Relaxed structures from a DFT study of interstitial H near the interface of amorphous Al2O3 on amorphous InGaZnO4

They can include metastable forms and reference structures, such as a clean host or a free molecule. Learned potentials proposed many of the starting structures, and made any amorphous part.

A periodic cell (Al52Ga20HIn20O158Zn20, charge -1), relaxed in r2SCAN:
271
Lattice="11 0 0 0 11 0 0 0 25.6374" pbc="T T T"
O 7.597 9.482 0.235
Ga 8.307 3.74 0.326
O 0.294 9.919 0.255
In 2.579 3.945 0.504
Zn 6.937 0.242 0.695
Zn 3.573 0.536 0.695
O 5.731 7.182 0.672
Ga 5.705 5.293 1.089
O 8.984 5.319 1.088
In 3.595 7.512 1.089
O 1.406 7.719 1.134
In 9.431 9.096 1.081
O 5.864 3.219 1.188
In 10.964 6.141 1.168
O 3.851 5.384 1.314
O 3.089 2.2 1.64
O 9.081 2.652 1.624
O 3.365 9.799 1.589
Zn 10.984 2.882 1.661
O 0.404 0.963 1.762
Zn 1.492 9.644 1.851
O 0.935 4.462 2.169
O 5.805 0.286 2.33
O 9.663 7.523 2.528
O 8.816 10.574 2.524
Ga 5.817 2.103 2.588
O 6.407 5.537 2.871
Zn 8.458 5.794 2.952
Ga 10.39 0.296 3.138
O 4.329 7.69 3.086
Ga 2.855 2.017 3.438
Zn 8.87 2.837 3.538
O 0.418 9.709 3.49
In 4.307 9.875 3.486
O 1.092 6.701 3.68
O 7.169 2.061 3.844
O 4.606 2.671 3.893
Zn 4.995 4.687 3.985
Ga 1.33 4.854 3.965
Ga 10.768 7.95 3.958
O 2.915 0.344 4.134
O 9.355 4.536 4.24
In 7.444 10.925 4.226
O 1.611 2.979 4.335
Zn 2.917 7.092 4.288
In 6.074 7.327 4.285
O 6.079 9.392 4.427
O 10.087 1.444 4.534
O 3.198 5.152 4.553
O 7.955 6.894 5.011
Zn 1.617 10.165 5.025
O 2.984 8.827 5.103
Ga 5.703 2.406 5.528
O 6.165 4.215 5.538
Zn 0.104 2.888 5.647
O 8.8 10.102 5.616
O 10.68 8.1 5.744
O 0.821 4.883 5.869
O 6.589 0.893 5.989
In 8.31 4.983 5.962
O 5.013 6.798 6.047
In 2.755 4.044 6.376
O 4.098 2.337 6.559
In 9.796 0.513 6.73
Zn 0.302 6.517 6.734
In 8.717 8.236 6.652
O 0.861 10.73 6.718
In 3.903 8.291 6.925
Zn 2.708 0.894 7.059
O 9.699 2.623 7.054
O 1.466 2.522 7.157
Zn 5.635 5.355 7.287
O 4.131 10.393 7.285
O 9.428 6.256 7.365
O 1.772 7.641 7.568
O 6.985 8.802 7.738
In 6.366 10.841 7.74
O 7.443 4.431 7.776
Ga 0.808 9.237 7.843
O 3.95 4.507 8.047
O 8.414 0.418 8.363
O 10.098 8.902 8.442
In 8.049 2.576 8.542
Ga 4.327 2.68 8.526
O 6.026 1.941 8.597
In 0.225 3.07 8.781
O 3.248 1.151 9.049
Zn 8.521 5.537 9.011
O 4.17 8.324 9.021
O 5.859 6.093 9.113
Ga 3.837 10.208 9.202
O 1.906 9.735 9.317
O 10.908 1.08 9.369
Zn 2.183 7.622 9.57
In 6.293 8.098 9.575
O 9.443 3.855 9.65
O 5.615 10.503 9.789
Zn 1.593 0.517 10.033
O 1.645 3.922 10.009
Ga 4.563 5.256 10.121
Ga 9.936 7.944 10.062
O 8.285 7.074 10.19
In 9.346 0.217 10.402
O 4.458 3.358 10.351
O 0.416 6.931 10.354
Zn 5.963 1.399 10.53
O 7.919 1.745 10.652
O 3.102 6.391 10.705
Ga 2.815 3.032 11.208
O 9.835 9.404 11.237
O 2.129 1.395 11.627
In 1.173 5.363 11.597
O 5.925 8.445 11.645
In 9.136 3.062 11.717
O 5.329 5.809 11.774
O 3.423 9.35 11.758
Ga 4.269 7.47 11.855
Zn 7.434 6.396 11.996
Zn 5.165 10.221 12.241
O 5.248 1.147 12.273
O 10.975 3.649 12.291
O 10.079 1 12.468
O 8.13 4.688 12.485
O 2.787 4.222 12.582
Ga 0.883 1.222 12.944
Ga 9.902 8.993 13.06
O 8.471 7.851 13.214
Zn 4.396 4.926 13.342
Ga 2.392 9.115 13.284
H 6.29 6.768 13.398
O 0.636 8.291 13.404
O 3.429 7.389 13.482
O 0.534 5.627 13.623
Ga 5.96 2.028 13.67
O 7.829 2.213 13.744
Ga 6.73 8.221 13.822
O 1.547 10.745 13.841
O 5.881 3.828 13.996
Al 0.067 3.994 14.089
Al 7.738 4.108 14.102
O 6.257 9.995 14.059
O 0.787 2.36 14.352
Al 0.667 6.996 14.628
O 9.601 10.031 14.564
In 9.339 1.126 14.771
O 9.429 3.809 14.878
O 3.115 9.234 15.115
O 7.472 5.558 15.175
O 4.144 5.667 15.328
Al 3.701 7.51 15.336
O 5.359 1.413 15.353
O 5.699 7.6 15.503
O 10.239 7.262 15.616
Al 1.918 10.436 15.584
Al 6.198 10.856 15.618
O 2.012 6.763 15.691
O 3.077 3.356 15.798
Al 5.81 5.741 15.922
O 0.704 4.246 15.993
Al 2.492 5.034 16.046
Al 9.845 9.007 16.01
Al 1.404 2.495 16.069
Al 8.693 6.502 16.094
O 7.83 0.321 16.191
O 2.23 0.967 16.304
Al 4.623 2.743 16.387
O 8.214 8.263 16.377
O 0.478 9.671 16.384
O 10.523 1.878 16.537
Al 9.806 3.577 16.695
O 5.732 4.108 16.817
O 5.562 9.783 16.865
Al 6.547 8.232 17.009
O 8.073 2.842 17.255
O 8.991 5.169 17.252
O 3.921 7.668 17.343
O 6.706 6.358 17.485
Al 7.286 4.378 17.648
Al 7.899 1.164 17.754
O 2.513 5.205 17.832
O 2.74 10.177 17.762
O 4.31 1.916 17.909
Al 4.19 9.312 17.864
Al 2.647 1.046 18.139
O 1.559 2.581 18.052
Al 0.995 9.591 18.095
Al 2.719 6.863 18.357
O 10.354 3.526 18.514
Al 10.89 1.788 18.623
O 1.373 7.951 18.585
O 10.206 9.106 18.614
O 6.512 0.556 18.674
Al 1.185 4.295 18.67
O 0.864 0.214 18.846
O 9.315 0.825 18.761
O 6.79 8.508 18.774
O 0.163 5.75 18.961
Al 9.489 5.048 19.243
Al 7.242 6.791 19.215
Al 10.716 7.453 19.316
O 7.506 4.727 19.383
O 8.977 6.835 19.394
Al 5.129 1.525 19.466
O 4.574 9.349 19.657
Al 9.484 10.323 19.676
Al 6.397 9.992 19.81
O 3.349 0.912 19.898
O 3.472 6.729 19.961
O 1.926 4.226 20.36
O 5.969 6.393 20.393
O 0.459 1.931 20.452
O 5.989 2.808 20.468
O 8.001 10.198 20.545
Al 0.979 0.215 20.728
Al 6.179 4.622 20.806
Al 4.857 7.772 20.757
O 5.572 0.362 20.895
O 2.08 9.774 20.872
O 9.798 4.699 20.974
O 0.123 7.494 21.047
Al 3.769 10.494 20.95
Al 2.973 5.473 21.083
O 10.448 10.395 21.11
Al 1.322 2.994 21.492
O 6.212 8.782 21.497
O 4.402 4.579 21.664
Al 6.606 1.661 21.824
Al 0.076 5.785 21.835
Al 1.684 8.182 21.796
O 3.624 8.233 22.026
O 1.843 6.277 22.175
Al 7.606 9.618 22.161
O 8.275 2.335 22.258
O 7.208 4.852 22.325
Al 8.886 4.183 22.407
O 1.012 0.49 22.549
O 2.718 2.452 22.516
O 0.472 3.975 22.657
O 3.88 10.927 22.773
Al 4.162 3.37 22.933
Al 10.624 10.253 22.89
O 7.002 0.106 23.029
O 9.077 9.079 23.011
O 5.629 2.401 23.14
O 9.809 5.939 23.117
Al 2.486 0.854 23.326
O 0.79 8.877 23.297
O 5.045 6.438 23.633
Al 6.598 5.757 23.729
Al 4.166 7.907 23.651
Al 9.298 7.464 23.781
Al 5.363 10.826 23.753
Al 8.708 1.712 23.88
O 10.009 0.532 24.205
O 9.327 3.533 24.211
O 7.599 7.164 24.209
Al 0.111 3.935 24.345
O 5.378 9.123 24.273
O 4.074 3.477 24.7
O 2.847 8.049 24.777
O 2.161 0.537 24.986
Al 5.726 2.644 25.035
Al 1.063 8.402 25.029
O 6.707 4.6 25.109
O 5.205 0.813 25.232
O 7.513 1.949 25.192
O 1.01 5.154 25.217
O 10.284 7.673 25.244
Al 6.58 8.22 25.22
O 0.592 2.579 25.363
Al 0.455 0.748 25.527

A periodic cell (Al52Ga20HIn20O158Zn20, net moment 1 μB), relaxed in r2SCAN:
271
Lattice="11 0 0 0 11 0 0 0 25.6374" pbc="T T T"
O 7.575 9.497 0.227
Ga 8.299 3.774 0.33
O 0.286 9.933 0.254
In 2.571 3.956 0.518
Zn 6.961 0.271 0.707
Zn 3.557 0.548 0.7
O 5.705 7.197 0.676
Ga 5.691 5.309 1.101
O 8.968 5.351 1.106
In 3.577 7.524 1.099
In 9.413 9.105 1.062
O 5.846 3.236 1.192
In 10.951 6.157 1.189
O 1.391 7.734 1.152
O 3.836 5.397 1.331
O 9.086 2.679 1.614
O 3.348 9.822 1.618
O 3.095 2.207 1.667
Zn 10.989 2.909 1.662
O 0.413 0.986 1.755
Zn 1.468 9.655 1.86
O 0.946 4.485 2.192
O 5.828 0.301 2.37
O 9.646 7.564 2.545
O 8.791 10.627 2.455
Ga 5.793 2.134 2.599
O 6.388 5.55 2.886
Zn 8.444 5.84 2.968
Ga 10.365 0.316 3.097
O 4.285 7.698 3.115
Ga 2.839 2.023 3.461
Zn 8.853 2.89 3.517
O 0.403 9.747 3.513
In 4.266 9.881 3.521
O 1.036 6.719 3.735
O 7.158 2.112 3.85
O 4.588 2.693 3.925
Zn 4.985 4.702 4.003
Ga 1.338 4.875 3.993
Ga 10.728 8.002 3.987
In 7.361 10.926 4.126
O 2.913 0.369 4.21
O 9.379 4.565 4.249
Zn 2.853 7.132 4.288
In 6.016 7.317 4.331
O 1.625 3.013 4.369
O 10.105 1.487 4.492
O 6.023 9.381 4.478
O 3.209 5.204 4.614
O 7.933 6.896 4.989
Zn 1.595 10.188 5.069
O 2.956 8.833 5.166
Ga 5.71 2.434 5.525
O 8.756 10.069 5.461
O 6.171 4.239 5.574
Zn 0.136 2.958 5.672
O 10.666 8.169 5.793
O 6.525 0.873 5.938
O 0.86 4.912 5.926
In 8.292 4.988 5.951
O 5.085 6.815 6.203
In 2.8 4.094 6.445
In 9.76 0.555 6.466
In 8.652 8.246 6.574
O 4.149 2.395 6.662
Zn 0.303 6.555 6.723
O 0.816 10.763 6.764
O 9.729 2.651 7.042
In 3.852 8.268 6.981
Zn 2.743 0.916 7.112
O 1.521 2.536 7.194
O 9.429 6.312 7.34
Zn 5.706 5.377 7.403
O 4.132 10.369 7.366
O 1.72 7.685 7.637
In 6.323 10.804 7.669
O 7.458 4.48 7.827
O 7.033 8.805 7.799
Ga 0.761 9.291 7.907
O 8.402 0.437 8.112
O 4.011 4.568 8.168
In 8.071 2.571 8.499
Ga 4.383 2.66 8.612
O 6.067 1.874 8.678
O 10.085 9.045 8.695
In 0.234 3.025 8.784
Zn 8.704 5.547 8.979
O 3.299 1.12 9.131
O 4.207 8.267 9.096
Ga 3.859 10.163 9.285
O 1.92 9.724 9.383
O 5.95 6.026 9.466
O 10.926 1.129 9.593
Zn 2.106 7.636 9.618
O 9.445 3.825 9.663
In 6.329 8.147 9.664
O 5.693 10.359 9.862
In 9.339 10.884 9.923
O 1.647 3.877 10.05
Zn 1.625 0.506 10.114
Ga 4.381 5.241 10.108
O 8.27 7.044 10.221
Ga 9.912 7.919 10.267
O 4.455 3.374 10.416
O 0.37 6.868 10.391
Zn 6.135 1.234 10.56
O 8.086 1.502 10.582
O 3.029 6.398 10.738
Ga 2.832 2.991 11.248
Zn 7.001 5.71 11.294
O 9.697 9.409 11.369
In 1.103 5.283 11.597
O 2.214 1.349 11.716
In 9.137 2.885 11.679
O 3.455 9.352 11.773
O 5.171 5.765 11.946
Ga 4.197 7.436 11.913
O 5.926 8.337 11.977
O 5.27 1.161 12.241
O 10.925 3.494 12.343
Zn 5.123 10.25 12.323
O 8.111 4.62 12.36
O 2.697 4.183 12.624
O 10.274 0.677 12.832
H 8.428 6.924 13.034
Ga 1.025 1.288 13.078
Ga 10.328 9.747 13.096
Ga 2.444 9.149 13.337
O 0.656 8.415 13.381
Zn 4.286 4.806 13.452
O 3.316 7.386 13.497
O 8.384 7.749 13.535
O 0.393 5.653 13.563
Ga 5.988 1.99 13.668
O 7.872 2.179 13.662
Ga 6.675 8.343 13.766
O 1.614 10.755 13.946
O 5.896 3.796 13.954
Al 7.738 4.092 14.027
Al 0.045 4 14.116
O 6.282 10.12 14.062
O 0.906 2.464 14.408
Al 0.632 7.046 14.548
O 9.506 9.997 14.705
In 9.319 1.12 14.88
O 9.401 3.797 14.863
O 7.453 5.569 15.052
O 3.205 9.248 15.134
O 4.13 5.679 15.334
Al 3.667 7.499 15.323
O 5.737 7.584 15.268
O 5.332 1.434 15.351
O 1.973 6.769 15.63
O 10.267 7.245 15.625
Al 2.015 10.425 15.706
Al 6.184 10.896 15.653
O 3.07 3.407 15.831
Al 5.82 5.708 15.853
O 0.663 4.29 16.023
Al 8.69 6.505 15.983
Al 1.412 2.536 16.125
Al 2.443 5.069 16.068
Al 9.868 8.955 16.087
O 7.791 0.367 16.233
O 2.251 1.013 16.338
Al 4.601 2.75 16.403
O 8.221 8.223 16.408
O 0.52 9.648 16.388
O 10.527 1.907 16.544
Al 9.792 3.607 16.703
O 5.749 4.093 16.757
O 5.555 9.737 16.812
Al 6.545 8.208 16.959
O 8.928 5.187 17.19
O 8.072 2.842 17.273
O 3.933 7.657 17.3
O 6.613 6.375 17.413
Al 7.272 4.372 17.627
O 2.749 10.171 17.704
Al 7.877 1.18 17.801
O 2.487 5.239 17.841
O 4.303 1.943 17.933
Al 4.204 9.3 17.856
O 1.544 2.617 18.073
Al 0.997 9.597 18.108
Al 2.639 1.072 18.168
Al 2.731 6.884 18.369
O 10.322 3.55 18.516
Al 10.876 1.812 18.643
O 1.379 7.964 18.598
O 10.195 9.118 18.575
O 6.478 0.541 18.669
Al 1.154 4.331 18.681
O 6.747 8.504 18.739
O 0.881 0.233 18.834
O 9.312 0.832 18.771
O 0.119 5.772 18.931
Al 9.455 5.072 19.247
Al 7.205 6.793 19.178
O 7.477 4.756 19.349
Al 10.692 7.463 19.306
O 8.942 6.854 19.373
Al 5.118 1.526 19.488
O 4.55 9.35 19.646
Al 9.472 10.321 19.673
Al 6.378 9.976 19.813
O 3.337 0.908 19.903
O 3.467 6.739 19.968
O 1.889 4.258 20.367
O 5.952 6.397 20.38
O 0.446 1.943 20.452
O 5.993 2.812 20.471
O 7.989 10.189 20.532
Al 0.973 0.227 20.731
Al 6.157 4.632 20.812
Al 4.847 7.773 20.766
O 5.56 0.362 20.897
O 2.064 9.781 20.861
O 9.775 4.718 20.971
O 0.104 7.502 21.034
Al 3.758 10.487 20.965
Al 2.956 5.487 21.094
O 10.444 10.397 21.098
Al 1.299 3.013 21.499
O 6.2 8.79 21.477
O 4.383 4.582 21.659
Al 6.598 1.665 21.841
Al 0.057 5.802 21.84
Al 1.663 8.197 21.796
O 3.612 8.262 22.024
O 1.827 6.301 22.178
Al 7.589 9.627 22.16
O 8.265 2.351 22.27
O 7.19 4.866 22.323
Al 8.872 4.206 22.415
O 1.001 0.501 22.545
O 2.698 2.47 22.515
O 0.45 3.998 22.66
O 3.867 10.944 22.779
Al 4.146 3.381 22.941
Al 10.609 10.265 22.889
O 6.98 0.112 23.024
O 9.063 9.094 23.007
O 5.612 2.409 23.147
O 9.785 5.956 23.113
Al 2.472 0.871 23.326
O 0.775 8.889 23.294
O 5.024 6.45 23.613
Al 6.578 5.772 23.73
Al 4.144 7.921 23.654
Al 9.277 7.479 23.784
Al 5.348 10.84 23.768
Al 8.71 1.742 23.894
O 10.004 0.55 24.204
O 9.318 3.558 24.22
O 7.577 7.181 24.209
O 5.358 9.133 24.269
Al 0.104 3.957 24.354
O 4.06 3.487 24.707
O 2.829 8.06 24.784
O 2.154 0.553 24.986
Al 5.715 2.654 25.044
Al 1.047 8.413 25.032
O 6.694 4.619 25.114
O 7.505 1.967 25.197
O 0.997 5.173 25.233
O 10.273 7.683 25.242
Al 6.558 8.236 25.224
O 5.2 0.822 25.252
O 0.592 2.597 25.362
Al 0.449 0.764 25.525

A periodic cell (Al52Ga20HIn20O158Zn20, charge -1), relaxed in r2SCAN:
271
Lattice="11 0 0 0 11 0 0 0 25.6374" pbc="T T T"
O 7.584 9.483 0.189
O 0.29 9.914 0.22
Ga 8.295 3.77 0.321
In 2.564 3.942 0.501
O 5.697 7.177 0.641
Zn 7.021 0.264 0.739
Zn 3.569 0.533 0.704
In 9.414 9.085 1.043
Ga 5.684 5.289 1.081
O 8.959 5.345 1.098
In 3.568 7.51 1.089
O 1.385 7.72 1.131
O 5.837 3.223 1.164
In 10.947 6.144 1.204
O 3.83 5.383 1.298
O 3.076 2.199 1.645
O 9.081 2.67 1.594
O 3.33 9.8 1.589
O 0.396 0.961 1.731
Zn 10.983 2.886 1.654
Zn 1.451 9.639 1.856
O 0.938 4.461 2.175
O 5.798 0.29 2.337
O 8.745 10.646 2.379
O 9.621 7.559 2.532
Ga 5.761 2.123 2.574
O 6.371 5.535 2.857
Zn 8.425 5.831 2.974
Ga 10.323 0.303 3.063
O 4.255 7.682 3.096
Ga 2.807 2.027 3.443
Zn 8.825 2.891 3.5
O 0.355 9.733 3.49
In 4.23 9.866 3.504
O 1 6.71 3.689
O 7.134 2.103 3.808
O 4.558 2.689 3.889
Zn 4.95 4.703 3.978
Ga 1.297 4.868 3.983
Ga 10.693 7.987 3.992
O 2.867 0.357 4.148
In 7.326 10.921 4.1
O 9.36 4.554 4.25
Zn 2.821 7.119 4.282
In 5.997 7.308 4.303
O 10.069 1.482 4.447
O 1.586 3.001 4.363
O 5.993 9.373 4.447
O 3.164 5.19 4.572
O 7.91 6.868 4.971
Zn 1.556 10.206 5.045
O 2.906 8.836 5.133
O 8.743 10.034 5.388
Ga 5.671 2.433 5.501
O 6.131 4.238 5.534
Zn 0.085 2.967 5.661
O 10.631 8.128 5.798
O 6.502 0.873 5.9
O 0.817 4.914 5.909
In 8.262 4.963 5.966
O 5.016 6.823 6.136
In 9.716 0.542 6.406
In 2.759 4.086 6.419
O 4.097 2.357 6.601
In 8.606 8.228 6.556
O 0.778 10.764 6.749
Zn 0.23 6.522 6.773
In 3.818 8.284 6.949
O 9.69 2.635 7.024
Zn 2.684 0.934 7.096
O 1.459 2.539 7.195
O 4.073 10.403 7.34
Zn 5.622 5.384 7.357
O 9.347 6.295 7.4
O 1.699 7.661 7.638
In 6.263 10.828 7.645
O 7.378 4.408 7.802
O 6.982 8.838 7.769
Ga 0.763 9.272 7.876
O 8.38 0.415 8.063
O 3.963 4.521 8.104
In 8.035 2.532 8.501
O 6.018 1.839 8.643
Ga 4.359 2.693 8.558
O 10.073 9.018 8.65
In 0.188 3.074 8.771
Zn 8.471 5.5 9.034
O 3.229 1.192 9.139
O 4.112 8.32 9.07
Ga 3.778 10.225 9.249
O 5.908 6.121 9.254
O 1.858 9.798 9.363
Zn 2.212 7.589 9.603
In 6.256 8.164 9.615
O 9.373 3.777 9.673
O 10.748 1.272 9.886
O 5.58 10.377 9.892
In 9.259 10.772 9.863
Zn 1.51 0.548 10.112
O 1.61 3.815 10.11
O 8.293 7.046 10.248
Ga 9.974 7.853 10.172
Ga 4.645 5.255 10.255
O 4.536 3.381 10.392
O 0.484 6.886 10.425
Zn 6.058 1.266 10.558
O 8.01 1.38 10.588
O 3.174 6.364 10.777
Ga 2.896 2.936 11.199
O 9.788 9.335 11.328
In 9.476 2.471 11.539
In 1.252 5.311 11.637
O 2.183 1.334 11.722
O 3.394 9.298 11.833
Zn 7.388 6.407 11.942
O 5.418 5.869 11.981
Ga 4.226 7.457 11.978
O 5.912 8.418 12.033
O 5.211 1.19 12.27
O 10.668 3.904 12.342
Zn 5.051 10.281 12.287
O 8.219 4.692 12.448
H 9.206 4.746 12.359
O 2.845 4.151 12.56
O 10.237 0.977 12.864
Ga 1.057 1.174 13.138
Ga 9.826 8.92 13.119
O 8.324 7.735 13.272
Zn 4.382 4.83 13.409
Ga 2.347 9.075 13.355
O 3.288 7.312 13.536
O 0.587 8.259 13.459
Ga 5.993 1.984 13.683
O 0.749 5.575 13.72
O 7.854 2.167 13.766
Ga 6.718 8.446 13.816
O 5.949 3.808 13.938
O 1.625 10.693 13.997
Al 0.073 4.009 14.119
Al 7.793 4.024 14.082
O 6.297 10.2 14.087
O 1.021 2.533 14.323
O 9.523 9.9 14.633
Al 0.719 6.976 14.687
In 9.337 1.025 14.819
O 9.454 3.84 14.894
O 7.483 5.544 15.071
O 3.2 9.195 15.145
O 4.164 5.659 15.345
Al 3.705 7.476 15.345
O 5.77 7.587 15.266
O 5.365 1.449 15.393
O 10.255 7.194 15.629
Al 2.034 10.382 15.734
Al 6.213 10.917 15.691
O 2.03 6.777 15.811
O 3.098 3.38 15.85
Al 5.854 5.681 15.854
Al 8.687 6.454 16.05
Al 1.431 2.507 16.091
O 0.693 4.249 16.121
Al 2.489 5.033 16.097
Al 9.875 8.934 16.083
O 7.854 0.292 16.251
O 2.268 0.984 16.332
Al 4.621 2.737 16.43
O 8.23 8.201 16.391
O 0.513 9.621 16.405
O 10.56 1.864 16.473
Al 9.836 3.559 16.699
O 5.772 4.075 16.777
O 5.569 9.735 16.82
Al 6.551 8.195 16.959
O 8.95 5.133 17.229
O 8.096 2.794 17.262
O 4.013 7.633 17.328
O 6.661 6.362 17.405
Al 7.298 4.313 17.641
O 2.756 10.136 17.694
Al 7.92 1.138 17.8
O 4.316 1.915 17.947
O 2.558 5.186 17.875
Al 4.224 9.286 17.863
O 1.559 2.568 18.082
Al 1.006 9.56 18.122
Al 2.652 1.045 18.168
Al 2.762 6.856 18.345
O 10.335 3.492 18.521
Al 1.175 4.295 18.645
O 1.403 7.927 18.592
O 10.212 9.078 18.591
O 6.506 0.519 18.664
Al 10.911 1.776 18.668
O 6.78 8.486 18.735
O 0.902 0.196 18.844
O 9.35 0.796 18.772
O 0.133 5.733 18.889
Al 9.475 5.03 19.233
Al 7.226 6.769 19.172
Al 10.715 7.418 19.297
O 7.487 4.717 19.354
O 8.961 6.816 19.366
Al 5.135 1.491 19.491
O 4.571 9.327 19.644
Al 9.492 10.286 19.681
Al 6.399 9.95 19.813
O 3.353 0.865 19.903
O 3.478 6.726 19.965
O 1.883 4.239 20.357
O 5.964 6.37 20.361
O 0.463 1.906 20.467
O 6.005 2.78 20.464
O 8.007 10.173 20.536
Al 0.995 0.191 20.74
Al 6.166 4.603 20.798
Al 4.862 7.744 20.762
O 2.075 9.742 20.849
O 5.579 0.331 20.891
O 9.797 4.685 20.959
O 0.126 7.456 21.021
Al 3.772 10.444 20.972
Al 2.965 5.462 21.072
O 10.463 10.366 21.102
Al 1.311 2.995 21.494
O 6.224 8.759 21.464
O 4.391 4.549 21.629
Al 6.61 1.637 21.838
Al 0.079 5.767 21.84
Al 1.677 8.165 21.789
O 3.631 8.26 22.013
O 1.853 6.276 22.175
Al 7.6 9.605 22.162
O 8.275 2.327 22.258
O 7.199 4.845 22.305
Al 8.878 4.187 22.402
O 1.025 0.459 22.548
O 2.709 2.446 22.497
O 0.47 3.984 22.658
O 3.882 10.925 22.774
Al 4.155 3.361 22.925
Al 10.622 10.238 22.893
O 6.986 0.088 23.018
O 9.075 9.069 23
O 5.621 2.392 23.132
O 9.789 5.933 23.094
Al 2.491 0.854 23.326
O 0.78 8.851 23.278
O 5.028 6.424 23.56
Al 4.151 7.894 23.643
Al 6.582 5.752 23.711
Al 9.283 7.453 23.775
Al 5.358 10.817 23.774
Al 8.72 1.73 23.887
O 10.011 0.534 24.184
O 9.321 3.544 24.2
O 7.578 7.162 24.186
O 5.364 9.106 24.25
Al 0.103 3.946 24.35
O 4.06 3.47 24.685
O 2.831 8.027 24.763
O 2.166 0.545 24.982
Al 5.715 2.628 25.03
Al 1.049 8.384 25.021
O 6.697 4.604 25.091
O 5.202 0.808 25.24
O 7.51 1.949 25.182
O 0.987 5.166 25.225
O 10.274 7.658 25.228
Al 6.565 8.218 25.21
O 0.591 2.58 25.345
Al 0.458 0.746 25.512
